Relaxed structures from a DFT study of Co substituting for Si at the coincidence interface of Si-terminated CoSi2(111) with bcc Ta(110)

They can include metastable forms and reference structures, such as a clean host or a free molecule. Learned potentials proposed many of the starting structures, and made any amorphous part.

A periodic cell (Co40Si80Ta64), relaxed in r2SCAN with the first 46 atoms held:
184
Lattice="-7.5171 6.51 0 -11.2757 -6.51 0 -0.9638 0.3663 21.6601" pbc="T T T"
Co -14.222 -3.535 0.444
Co -8.584 -0.28 0.444
Si -12.315 -4.67 0.644
Si -6.677 -1.415 0.644
Si -8.768 -4.629 0.677
Si -3.13 -1.374 0.677
Si -12.531 1.862 0.696
Si -6.893 5.117 0.696
Si -10.67 -1.389 0.8
Si -14.338 -1.29 0.833
Si -5.032 1.866 0.8
Si -8.7 1.965 0.833
Ta -9.664 -2.753 18.799
Ta -4.026 0.502 18.799
Ta -12.078 1.443 18.819
Ta -6.44 4.698 18.819
Ta -12.563 -4.245 18.931
Ta -6.924 -0.99 18.931
Ta -17.401 0.978 18.903
Ta -14.606 2.638 18.903
Ta -11.763 4.233 18.903
Ta -8.968 5.893 18.903
Ta -15.198 -3.142 18.991
Ta -12.2 -1.425 18.959
Ta -14.822 -0.315 18.952
Ta -9.559 0.113 18.991
Ta -6.562 1.83 18.959
Ta -9.183 2.94 18.952
Si -11.538 -5.493 20.914
Si -13.61 -2.161 20.919
Si -5.9 -2.238 20.914
Si -7.972 1.094 20.919
Si -15.421 1.192 20.938
Si -9.783 4.447 20.938
Si -9.727 -1.806 21.067
Si -11.273 0.977 21.098
Si -4.089 1.449 21.067
Si -5.635 4.232 21.098
Co -11.519 -3.186 21.329
Co -5.881 0.069 21.329
Co -7.893 -3.146 21.434
Co -13.409 0.112 21.387
Co -2.255 0.109 21.434
Co -7.771 3.367 21.387
Co -17.198 -0.037 21.517
Co -11.56 3.218 21.517
Si -10.681 -3.483 2.186
Si -6.962 -3.489 2.153
Si -16.33 -0.244 2.232
Si -5.034 -0.228 2.161
Si -1.325 -0.238 2.173
Si -10.702 3.002 2.216
Si -6.948 3.042 2.227
Si -12.579 -0.213 2.253
Si -14.596 -3.427 2.567
Si -8.982 -0.157 2.562
Co -7 -1.245 2.811
Co -12.623 -4.512 2.871
Co -8.836 -4.549 2.979
Co -3.215 -1.32 2.973
Co -12.63 1.969 2.985
Co -6.979 5.207 2.962
Co -14.465 -1.259 3.121
Co -10.783 -1.343 3.109
Co -5.152 1.909 3.064
Co -8.849 2.006 3.113
Si -10.742 -5.651 3.725
Si -8.846 -2.402 3.808
Si -5.097 -2.389 3.754
Si -3.192 0.847 3.767
Si -14.481 0.891 3.835
Si -8.843 4.159 3.826
Si -5.14 4.161 3.844
Si -12.624 -2.388 3.913
Si -10.796 0.92 3.872
Si -7.001 0.911 3.872
Si -6.961 -1.273 5
Si -12.603 -4.562 5.219
Si -8.818 -4.58 5.28
Si -3.204 -1.331 5.273
Si -12.683 1.992 5.322
Si -5.145 1.992 5.324
Si -7.008 5.196 5.295
Si -14.495 -1.33 5.407
Si -10.756 -1.258 5.392
Si -8.893 1.97 5.395
Co -10.758 -5.648 6.028
Co -3.158 0.921 6.072
Co -5.23 -2.32 6.174
Co -8.657 -2.233 6.21
Co -14.519 0.825 6.162
Co -7.024 0.78 6.241
Co -10.841 0.938 6.179
Co -8.877 4.126 6.16
Co -5.143 4.119 6.15
Co -12.588 -2.463 6.272
Si -10.563 -3.455 6.59
Si -4.946 -0.112 6.578
Si -14.577 -3.468 6.942
Si -16.438 -0.209 6.897
Si -1.37 -0.228 6.881
Si -7.008 3.021 6.936
Si -10.813 3.113 6.921
Si -7.025 -3.652 6.982
Si -12.665 -0.234 6.957
Si -9.089 -0.086 7.006
Si -6.884 -1.185 7.423
Si -10.926 -5.727 8.323
Si -3.266 0.894 8.357
Si -8.886 4.143 8.402
Si -5.196 4.168 8.409
Si -5.312 -2.569 8.523
Si -12.962 -2.361 8.501
Si -8.911 -2.312 8.507
Si -14.615 0.86 8.473
Si -10.876 0.941 8.475
Si -7.302 0.907 8.543
Co -11.041 -3.478 8.695
Co -12.708 -0.253 9.325
Co -16.556 -0.109 9.261
Co -6.908 2.949 9.347
Co -10.854 3.291 9.309
Co -14.783 -3.536 9.429
Co -1.583 -0.313 9.411
Co -7.152 -3.575 9.465
Co -9.111 -0.122 9.454
Si -9.312 -4.393 9.691
Si -10.88 -1.559 9.71
Co -6.544 -0.96 9.692
Si -4.041 -0.978 9.789
Si -5.294 1.254 9.806
Si -7.028 5.147 9.845
Si -12.626 -4.507 9.854
Si -14.696 -1.181 9.871
Si -12.604 1.892 9.896
Si -9.011 2.183 9.876
Ta -8.239 -1.886 11.645
Ta -10.995 -3.477 11.757
Ta -13.635 -2.391 11.844
Ta -18.882 0.199 11.812
Ta -7.932 0.891 11.792
Ta -2.711 1.301 11.834
Ta -13.198 3.476 11.802
Ta -16.315 -1.085 11.885
Ta -13.465 0.499 11.894
Ta -10.635 2.168 11.902
Ta -5.233 2.631 11.928
Ta -7.802 3.751 11.896
Ta -10.326 4.951 11.917
Ta -10.853 -0.606 11.963
Ta -5.369 -0.248 11.982
Ta -15.971 1.739 11.957
Ta -12.486 -4.319 14.182
Ta -15.07 -3.109 14.24
Ta -9.66 -2.689 14.157
Ta -12.267 -1.49 14.219
Ta -6.88 -1.09 14.206
Ta -14.858 -0.271 14.242
Ta -9.421 0.151 14.233
Ta -4.023 0.559 14.249
Ta -17.443 0.96 14.198
Ta -12.032 1.351 14.239
Ta -6.629 1.758 14.227
Ta -14.598 2.598 14.214
Ta -9.21 2.981 14.248
Ta -11.795 4.209 14.215
Ta -6.393 4.613 14.235
Ta -8.959 5.851 14.22
Ta -11.108 -3.508 16.513
Ta -8.268 -1.879 16.531
Ta -5.472 -0.256 16.535
Ta -18.835 0.164 16.528
Ta -13.449 0.544 16.547
Ta -2.616 1.384 16.546
Ta -16.025 1.793 16.525
Ta -13.201 3.417 16.527
Ta -7.807 3.798 16.543
Ta -10.377 5.044 16.544
Ta -13.678 -2.29 16.581
Ta -16.249 -1.055 16.559
Ta -10.859 -0.667 16.554
Ta -8.041 0.961 16.58
Ta -10.615 2.194 16.557
Ta -5.218 2.595 16.568

A periodic cell (Co41Si79Ta64), relaxed in r2SCAN with the first 46 atoms held:
184
Lattice="-7.5171 6.51 0 -11.2757 -6.51 0 -0.9638 0.3663 21.6601" pbc="T T T"
Co -14.222 -3.535 0.444
Co -8.584 -0.28 0.444
Si -12.315 -4.67 0.644
Si -6.677 -1.415 0.644
Si -8.768 -4.629 0.677
Si -3.13 -1.374 0.677
Si -12.531 1.862 0.696
Si -6.893 5.117 0.696
Si -10.67 -1.389 0.8
Si -14.338 -1.29 0.833
Si -5.032 1.866 0.8
Si -8.7 1.965 0.833
Ta -9.664 -2.753 18.799
Ta -4.026 0.502 18.799
Ta -12.078 1.443 18.819
Ta -6.44 4.698 18.819
Ta -12.563 -4.245 18.931
Ta -6.924 -0.99 18.931
Ta -17.401 0.978 18.903
Ta -14.606 2.638 18.903
Ta -11.763 4.233 18.903
Ta -8.968 5.893 18.903
Ta -15.198 -3.142 18.991
Ta -12.2 -1.425 18.959
Ta -14.822 -0.315 18.952
Ta -9.559 0.113 18.991
Ta -6.562 1.83 18.959
Ta -9.183 2.94 18.952
Si -11.538 -5.493 20.914
Si -13.61 -2.161 20.919
Si -5.9 -2.238 20.914
Si -7.972 1.094 20.919
Si -15.421 1.192 20.938
Si -9.783 4.447 20.938
Si -9.727 -1.806 21.067
Si -11.273 0.977 21.098
Si -4.089 1.449 21.067
Si -5.635 4.232 21.098
Co -11.519 -3.186 21.329
Co -5.881 0.069 21.329
Co -7.893 -3.146 21.434
Co -13.409 0.112 21.387
Co -2.255 0.109 21.434
Co -7.771 3.367 21.387
Co -17.198 -0.037 21.517
Co -11.56 3.218 21.517
Si -10.664 -3.497 2.184
Si -6.94 -3.498 2.167
Si -16.317 -0.267 2.231
Si -12.569 -0.228 2.238
Si -5.029 -0.233 2.185
Si -1.3 -0.241 2.17
Si -10.681 2.99 2.22
Si -6.931 3.024 2.227
Si -14.576 -3.435 2.572
Si -8.939 -0.189 2.574
Co -8.815 -4.58 2.945
Co -12.605 -4.523 2.885
Co -6.957 -1.274 2.885
Co -3.182 -1.325 2.933
Co -12.599 1.942 2.971
Co -6.962 5.183 2.969
Co -10.78 -1.361 3.074
Co -14.448 -1.271 3.134
Co -5.137 1.909 3.073
Co -8.818 1.987 3.118
Si -10.714 -5.661 3.714
Si -5.078 -2.409 3.733
Si -8.819 -2.426 3.765
Si -3.183 0.841 3.761
Si -14.46 0.886 3.828
Si -8.817 4.136 3.829
Si -12.61 -2.398 3.929
Si -10.759 0.879 3.858
Si -6.969 0.867 3.896
Si -5.113 4.15 3.869
Si -6.956 -1.311 5.226
Si -3.161 -1.349 5.184
Si -12.606 -4.579 5.252
Si -8.795 -4.596 5.254
Si -12.613 1.934 5.299
Si -6.979 5.169 5.307
Si -14.468 -1.329 5.442
Si -10.744 -1.302 5.362
Si -8.848 1.964 5.397
Si -5.092 1.996 5.358
Co -10.72 -5.688 5.99
Co -3.163 0.844 6.021
Co -8.773 -2.359 6.054
Co -5.059 -2.406 6.062
Co -6.999 0.839 6.241
Co -14.468 0.875 6.154
Co -10.746 0.854 6.164
Co -8.86 4.14 6.191
Co -5.102 4.129 6.182
Co -12.594 -2.46 6.288
Si -5.04 -0.193 6.459
Si -10.612 -3.529 6.556
Si -6.983 -3.475 6.883
Si -16.386 -0.181 6.9
Si -8.904 -0.219 6.936
Si -1.322 -0.147 6.887
Si -10.743 2.987 6.872
Si -14.548 -3.556 7.05
Si -12.621 -0.215 6.954
Si -6.97 3.049 6.96
Co -3.233 -1.28 7.57
Si -10.871 -5.662 8.292
Si -8.908 -2.316 8.323
Si -5.285 -2.475 8.373
Si -10.788 0.943 8.438
Si -14.546 0.965 8.416
Si -5.129 4.191 8.446
Si -12.911 -2.261 8.505
Si -7.231 0.955 8.479
Si -8.769 4.137 8.456
Co -5.397 -0.246 8.585
Co -11.017 -3.412 8.676
Co -10.809 3.279 9.227
Co -12.611 -0.139 9.346
Co -16.486 -0.008 9.265
Co -7.148 -3.463 9.433
Co -1.391 -0.308 9.395
Co -9.02 -0.14 9.446
Co -6.901 2.989 9.399
Co -14.658 -3.265 9.546
Si -4.959 1.644 9.617
Si -9.298 -4.296 9.692
Si -10.812 -1.528 9.72
Si -3.619 -0.695 9.736
Si -12.628 -4.476 9.774
Si -6.939 -1.172 9.866
Si -14.614 -1.014 9.888
Si -12.587 2.025 9.851
Si -8.981 2.155 9.86
Si -6.918 5.193 9.851
Ta -11.005 -3.453 11.765
Ta -8.359 -1.908 11.818
Ta -5.372 -0.183 11.8
Ta -18.872 0.238 11.781
Ta -7.987 0.91 11.844
Ta -2.724 1.35 11.751
Ta -13.254 3.511 11.839
Ta -13.61 -2.319 11.853
Ta -16.276 -1.067 11.872
Ta -13.447 0.575 11.875
Ta -10.662 2.22 11.861
Ta -5.266 2.672 11.911
Ta -7.841 3.799 11.853
Ta -10.354 4.982 11.936
Ta -10.877 -0.561 11.98
Ta -15.987 1.739 11.957
Ta -12.508 -4.305 14.165
Ta -15.081 -3.091 14.225
Ta -9.691 -2.68 14.206
Ta -12.285 -1.467 14.231
Ta -6.869 -1.044 14.194
Ta -14.865 -0.247 14.244
Ta -4.05 0.581 14.191
Ta -17.458 0.972 14.196
Ta -12.04 1.387 14.241
Ta -6.642 1.792 14.215
Ta -14.617 2.627 14.233
Ta -9.225 3.014 14.234
Ta -11.809 4.238 14.216
Ta -6.403 4.63 14.22
Ta -8.974 5.881 14.202
Ta -9.434 0.174 14.256
Ta -11.121 -3.501 16.52
Ta -8.267 -1.864 16.539
Ta -5.477 -0.241 16.524
Ta -18.845 0.173 16.518
Ta -13.46 0.557 16.55
Ta -2.629 1.393 16.527
Ta -16.032 1.798 16.532
Ta -13.203 3.432 16.532
Ta -7.816 3.812 16.541
Ta -10.383 5.06 16.531
Ta -13.689 -2.28 16.579
Ta -16.26 -1.051 16.556
Ta -10.866 -0.652 16.564
Ta -8.045 0.976 16.582
Ta -10.618 2.211 16.557
Ta -5.225 2.605 16.556

A periodic cell (Co41Si79Ta64), relaxed in r2SCAN with the first 46 atoms held:
184
Lattice="-7.5171 6.51 0 -11.2757 -6.51 0 -0.9638 0.3663 21.6601" pbc="T T T"
Co -14.222 -3.535 0.444
Co -8.584 -0.28 0.444
Si -12.315 -4.67 0.644
Si -6.677 -1.415 0.644
Si -8.768 -4.629 0.677
Si -3.13 -1.374 0.677
Si -12.531 1.862 0.696
Si -6.893 5.117 0.696
Si -10.67 -1.389 0.8
Si -14.338 -1.29 0.833
Si -5.032 1.866 0.8
Si -8.7 1.965 0.833
Ta -9.664 -2.753 18.799
Ta -4.026 0.502 18.799
Ta -12.078 1.443 18.819
Ta -6.44 4.698 18.819
Ta -12.563 -4.245 18.931
Ta -6.924 -0.99 18.931
Ta -17.401 0.978 18.903
Ta -14.606 2.638 18.903
Ta -11.763 4.233 18.903
Ta -8.968 5.893 18.903
Ta -15.198 -3.142 18.991
Ta -12.2 -1.425 18.959
Ta -14.822 -0.315 18.952
Ta -9.559 0.113 18.991
Ta -6.562 1.83 18.959
Ta -9.183 2.94 18.952
Si -11.538 -5.493 20.914
Si -13.61 -2.161 20.919
Si -5.9 -2.238 20.914
Si -7.972 1.094 20.919
Si -15.421 1.192 20.938
Si -9.783 4.447 20.938
Si -9.727 -1.806 21.067
Si -11.273 0.977 21.098
Si -4.089 1.449 21.067
Si -5.635 4.232 21.098
Co -11.519 -3.186 21.329
Co -5.881 0.069 21.329
Co -7.893 -3.146 21.434
Co -13.409 0.112 21.387
Co -2.255 0.109 21.434
Co -7.771 3.367 21.387
Co -17.198 -0.037 21.517
Co -11.56 3.218 21.517
Si -10.663 -3.491 2.183
Si -6.94 -3.492 2.17
Si -16.319 -0.257 2.226
Si -12.569 -0.217 2.238
Si -5.031 -0.234 2.182
Si -1.302 -0.239 2.167
Si -10.685 2.995 2.218
Si -6.931 3.024 2.228
Si -14.575 -3.422 2.57
Si -8.941 -0.182 2.573
Co -8.817 -4.574 2.949
Co -12.607 -4.517 2.879
Co -6.961 -1.269 2.881
Co -3.186 -1.323 2.932
Co -12.601 1.954 2.98
Co -6.965 5.188 2.962
Co -10.778 -1.354 3.069
Co -14.452 -1.255 3.128
Co -5.132 1.91 3.072
Co -8.822 1.992 3.117
Si -10.71 -5.656 3.707
Si -5.083 -2.398 3.748
Si -8.818 -2.419 3.767
Si -3.178 0.842 3.757
Si -14.458 0.905 3.839
Si -8.82 4.141 3.821
Si -12.61 -2.382 3.909
Si -10.765 0.888 3.863
Si -6.974 0.871 3.889
Si -5.115 4.159 3.85
Si -12.583 -4.562 5.223
Si -6.958 -1.312 5.228
Si -3.146 -1.308 5.177
Si -8.774 -4.567 5.274
Si -12.619 1.974 5.331
Si -5.11 2.001 5.342
Si -6.973 5.175 5.287
Si -14.472 -1.282 5.415
Si -10.741 -1.294 5.355
Si -8.87 1.973 5.4
Co -10.713 -5.677 5.984
Co -5.052 -2.347 6.042
Co -8.771 -2.351 6.056
Co -3.134 0.885 6.072
Co -7.003 0.846 6.228
Co -14.469 0.893 6.167
Co -10.752 0.853 6.165
Co -5.104 4.138 6.163
Co -8.865 4.151 6.175
Co -12.596 -2.445 6.261
Si -5.04 -0.185 6.44
Si -10.608 -3.515 6.559
Si -1.273 -0.177 6.822
Si -14.541 -3.467 6.935
Si -16.382 -0.172 6.893
Si -12.629 -0.21 6.948
Si -8.913 -0.218 6.93
Si -10.797 2.993 6.903
Si -6.983 3.05 6.94
Si -6.923 -3.419 6.973
Co -3.199 -1.252 7.573
Si -10.872 -5.668 8.289
Si -8.899 -2.315 8.326
Si -10.816 0.932 8.444
Si -14.562 0.976 8.43
Si -3.238 0.987 8.363
Si -8.795 4.138 8.439
Si -5.162 4.183 8.431
Si -12.914 -2.29 8.487
Si -7.25 0.929 8.459
Co -5.376 -0.283 8.569
Co -11.012 -3.428 8.68
Co -10.781 3.235 9.235
Co -12.653 -0.184 9.342
Co -16.502 -0.037 9.261
Co -7.188 -3.452 9.438
Co -14.691 -3.436 9.45
Co -1.531 -0.25 9.374
Co -6.949 3.01 9.358
Co -9.028 -0.145 9.453
Si -9.284 -4.307 9.687
Si -10.819 -1.53 9.704
Si -5.183 1.579 9.715
Si -12.574 -4.468 9.848
Si -3.802 -1.111 9.792
Si -12.638 2.023 9.78
Si -6.98 5.216 9.838
Si -6.933 -1.194 9.876
Si -14.647 -1.102 9.857
Si -8.987 2.139 9.853
Ta -11.004 -3.455 11.777
Ta -13.639 -2.355 11.842
Ta -8.364 -1.913 11.829
Ta -5.385 -0.205 11.843
Ta -18.895 0.223 11.81
Ta -13.465 0.549 11.848
Ta -7.994 0.9 11.84
Ta -2.727 1.335 11.804
Ta -10.675 2.205 11.84
Ta -13.242 3.488 11.772
Ta -16.303 -1.065 11.869
Ta -5.263 2.661 11.943
Ta -7.835 3.783 11.859
Ta -10.897 -0.574 11.969
Ta -15.991 1.734 11.964
Ta -10.33 4.979 11.978
Ta -12.511 -4.309 14.18
Ta -15.081 -3.092 14.237
Ta -9.692 -2.684 14.206
Ta -12.291 -1.471 14.227
Ta -6.874 -1.052 14.2
Ta -14.867 -0.251 14.235
Ta -9.443 0.165 14.248
Ta -4.054 0.569 14.215
Ta -17.454 0.965 14.207
Ta -12.047 1.374 14.225
Ta -6.652 1.784 14.226
Ta -14.614 2.619 14.222
Ta -9.231 3.002 14.239
Ta -11.818 4.218 14.215
Ta -6.406 4.624 14.232
Ta -8.971 5.872 14.23
Ta -11.12 -3.502 16.52
Ta -8.268 -1.868 16.54
Ta -5.48 -0.246 16.53
Ta -18.842 0.17 16.527
Ta -13.46 0.555 16.544
Ta -2.628 1.39 16.537
Ta -16.029 1.795 16.533
Ta -13.205 3.424 16.528
Ta -7.818 3.808 16.545
Ta -10.387 5.052 16.538
Ta -13.688 -2.281 16.579
Ta -16.258 -1.053 16.556
Ta -10.868 -0.655 16.561
Ta -8.051 0.975 16.584
Ta -10.622 2.204 16.555
Ta -5.227 2.602 16.562

A periodic cell (Co41Si79Ta64), relaxed in r2SCAN with the first 46 atoms held:
184
Lattice="-7.5171 6.51 0 -11.2757 -6.51 0 -0.9638 0.3663 21.6601" pbc="T T T"
Co -14.222 -3.535 0.444
Co -8.584 -0.28 0.444
Si -12.315 -4.67 0.644
Si -6.677 -1.415 0.644
Si -8.768 -4.629 0.677
Si -3.13 -1.374 0.677
Si -12.531 1.862 0.696
Si -6.893 5.117 0.696
Si -10.67 -1.389 0.8
Si -14.338 -1.29 0.833
Si -5.032 1.866 0.8
Si -8.7 1.965 0.833
Ta -9.664 -2.753 18.799
Ta -4.026 0.502 18.799
Ta -12.078 1.443 18.819
Ta -6.44 4.698 18.819
Ta -12.563 -4.245 18.931
Ta -6.924 -0.99 18.931
Ta -17.401 0.978 18.903
Ta -14.606 2.638 18.903
Ta -11.763 4.233 18.903
Ta -8.968 5.893 18.903
Ta -15.198 -3.142 18.991
Ta -12.2 -1.425 18.959
Ta -14.822 -0.315 18.952
Ta -9.559 0.113 18.991
Ta -6.562 1.83 18.959
Ta -9.183 2.94 18.952
Si -11.538 -5.493 20.914
Si -13.61 -2.161 20.919
Si -5.9 -2.238 20.914
Si -7.972 1.094 20.919
Si -15.421 1.192 20.938
Si -9.783 4.447 20.938
Si -9.727 -1.806 21.067
Si -11.273 0.977 21.098
Si -4.089 1.449 21.067
Si -5.635 4.232 21.098
Co -11.519 -3.186 21.329
Co -5.881 0.069 21.329
Co -7.893 -3.146 21.434
Co -13.409 0.112 21.387
Co -2.255 0.109 21.434
Co -7.771 3.367 21.387
Co -17.198 -0.037 21.517
Co -11.56 3.218 21.517
Si -10.674 -3.488 2.192
Si -6.949 -3.488 2.173
Si -16.324 -0.257 2.221
Si -12.572 -0.226 2.232
Si -5.032 -0.234 2.176
Si -1.31 -0.238 2.171
Si -10.69 3.004 2.227
Si -6.943 3.033 2.228
Si -14.584 -3.429 2.566
Si -8.945 -0.168 2.57
Co -8.83 -4.581 2.945
Co -12.62 -4.52 2.888
Co -6.973 -1.247 2.875
Co -3.194 -1.309 2.957
Co -12.608 1.941 2.959
Co -5.149 1.904 3.043
Co -6.967 5.198 2.964
Co -14.458 -1.262 3.121
Co -10.775 -1.344 3.07
Co -8.827 2.002 3.122
Si -10.728 -5.654 3.717
Si -5.094 -2.4 3.717
Si -8.821 -2.416 3.752
Si -3.201 0.843 3.78
Si -14.47 0.898 3.82
Si -8.839 4.159 3.827
Si -5.127 4.161 3.846
Si -12.6 -2.381 3.903
Si -10.762 0.897 3.856
Si -6.987 0.885 3.912
Si -12.616 -4.563 5.242
Si -6.965 -1.282 5.226
Si -8.814 -4.59 5.252
Si -3.214 -1.314 5.267
Si -12.623 1.914 5.288
Si -5.098 1.995 5.26
Si -6.986 5.178 5.293
Si -14.475 -1.281 5.398
Si -10.716 -1.262 5.363
Si -8.845 1.973 5.421
Co -10.769 -5.684 6.008
Co -5.121 -2.453 6.009
Co -8.777 -2.353 6.029
Co -3.222 0.939 6.109
Co -8.886 4.177 6.143
Co -14.487 0.874 6.158
Co -10.743 0.891 6.165
Co -6.932 0.883 6.224
Co -5.104 4.135 6.156
Co -12.567 -2.415 6.25
Si -10.61 -3.508 6.552
Si -5.065 -0.289 6.578
Si -7 -3.479 6.886
Si -14.464 -3.409 6.871
Si -16.411 -0.169 6.878
Si -12.609 -0.193 6.945
Si -8.838 -0.18 6.943
Si -1.386 -0.195 6.891
Si -10.767 3.073 6.896
Si -7.082 3.074 6.937
Co -5.082 2.068 7.625
Si -10.879 -5.665 8.299
Si -5.243 -2.414 8.3
Si -8.871 -2.324 8.291
Si -16.424 -2.21 8.429
Si -14.543 0.94 8.418
Si -10.752 0.915 8.436
Si -3.192 0.917 8.384
Si -8.903 4.179 8.413
Si -12.895 -2.293 8.486
Co -10.994 -3.417 8.683
Co -5.436 -0.161 8.699
Co -12.614 -0.203 9.338
Co -16.493 -0.021 9.273
Co -6.912 3.063 9.274
Co -10.834 3.225 9.275
Co -7.109 -3.482 9.412
Co -14.702 -3.436 9.422
Co -8.931 -0.198 9.352
Co -1.496 -0.241 9.419
Si -9.263 -4.293 9.684
Si -10.741 -1.498 9.677
Si -3.708 -1.05 9.708
Si -12.597 1.965 9.834
Si -8.94 2.108 9.781
Si -6.986 5.21 9.825
Si -12.577 -4.435 9.851
Si -6.912 -1.216 9.895
Si -14.621 -1.094 9.86
Si -5.231 1.61 9.877
Ta -10.988 -3.449 11.767
Ta -13.627 -2.363 11.841
Ta -8.344 -1.936 11.824
Ta -5.337 -0.246 11.832
Ta -18.874 0.219 11.813
Ta -7.947 0.887 11.77
Ta -2.706 1.33 11.814
Ta -13.224 3.453 11.826
Ta -7.8 3.753 11.835
Ta -16.295 -1.07 11.859
Ta -13.441 0.531 11.869
Ta -10.621 2.186 11.851
Ta -10.315 4.966 11.946
Ta -10.871 -0.58 11.965
Ta -15.978 1.71 11.955
Ta -5.228 2.691 12.036
Ta -12.492 -4.319 14.181
Ta -9.677 -2.689 14.202
Ta -12.274 -1.476 14.228
Ta -6.853 -1.075 14.2
Ta -14.856 -0.257 14.244
Ta -9.419 0.156 14.234
Ta -4.033 0.56 14.226
Ta -17.443 0.959 14.209
Ta -12.022 1.363 14.232
Ta -6.641 1.762 14.243
Ta -14.6 2.603 14.229
Ta -9.208 2.993 14.232
Ta -11.793 4.209 14.21
Ta -6.394 4.614 14.234
Ta -8.958 5.862 14.221
Ta -15.053 -3.092 14.27
Ta -11.109 -3.506 16.519
Ta -8.259 -1.874 16.538
Ta -5.471 -0.255 16.531
Ta -18.835 0.164 16.523
Ta -13.45 0.552 16.545
Ta -2.621 1.388 16.542
Ta -16.022 1.792 16.536
Ta -13.194 3.417 16.532
Ta -7.813 3.802 16.544
Ta -10.38 5.049 16.535
Ta -13.675 -2.281 16.586
Ta -16.251 -1.056 16.562
Ta -10.858 -0.657 16.558
Ta -8.042 0.965 16.582
Ta -10.61 2.197 16.555
Ta -5.222 2.596 16.57
